Relaxed structures: SrSnO3/SrZrO3 on SrSnO3(001)

Each layer is strained to the substrate's lattice, and an alloy is one ordered cell. In a superlattice, the layers' middles were held while the interfaces relaxed.

Bulk SrZrO3, strained in its (001) plane, started from a⁻a⁻c⁻ tilts (SrZrO3), relaxed in r2SCAN:
{"group": "C2/c", "cell": {"a": 10.126, "b": 5.723, "c": 5.723, "beta": 124.21}, "sites": [["O", "4e", 0, 0.2856, 0.75], ["O", "8f", 0.2348, 0.0576, 0.6773], ["Sr", "4e", 0, 0.2568, 0.25], ["Zr", "4c", 0.25, 0.25, 0]]}
